Relaxed structures from a DFT study of gaseous Si(nPr)(OMe); name: methoxo(propyl)silicon

They can include metastable forms and fragments. An ion may have rearranged or come apart. Learned potentials proposed many of the starting structures.

The neutral form of Si(nPr)(OMe) (4 C, 10 H, 1 O and 1 Si atoms, singlet), relaxed in ωB97X-D3(BJ):
16
pbc="F F F"
Si -1.303 -1.134 -0.129
C 1.098 1.045 -1.343
C -0.034 1.519 -0.431
C -1.314 0.697 -0.614
H 0.802 1.095 -2.405
H 2.004 1.659 -1.22
H 1.373 0 -1.12
H 0.293 1.453 0.619
H -0.238 2.587 -0.63
H -2.138 1.114 0.005
H -1.687 0.767 -1.653
C 0.24 -2.209 1.811
O -0.143 -1.073 1.051
H -0.332 -3.108 1.519
H 1.313 -2.404 1.661
H 0.065 -2.009 2.88

The cation of Si(nPr)(OMe) (4 C, 10 H, 1 O and 1 Si atoms, charge +1, doublet), relaxed in ωB97X-D3(BJ):
16
pbc="F F F"
Si -0.89 -0.869 -0.324
C 1.103 0.825 -1.422
C 0.097 1.601 -0.573
C -1.292 0.938 -0.615
H 0.797 0.769 -2.478
H 2.114 1.255 -1.377
H 1.229 -0.227 -1.057
H 0.445 1.669 0.469
H 0 2.632 -0.947
H -1.985 1.265 0.177
H -1.783 1.036 -1.596
C 0.059 -2.243 1.99
O -0.417 -1.173 1.144
H 0.043 -3.196 1.444
H 1.082 -1.992 2.299
H -0.601 -2.289 2.865

The anion of Si(nPr)(OMe) (4 C, 10 H, 1 O and 1 Si atoms, charge -1, doublet), relaxed in ωB97X-D3(BJ):
16
pbc="F F F"
Si -1.465 0.538 -0.45
C 0.963 0.411 2.107
C 1.304 0.553 0.622
C 0.269 1.382 -0.157
H -0.043 -0.025 2.223
H 1.688 -0.23 2.64
H 0.953 1.397 2.605
H 1.364 -0.45 0.164
H 2.319 0.995 0.531
H 0.674 1.622 -1.158
H 0.104 2.353 0.352
C -1.651 -1.732 -1.906
O -0.785 -0.758 -1.413
H -2.187 -2.269 -1.094
H -1.078 -2.482 -2.487
H -2.427 -1.305 -2.578
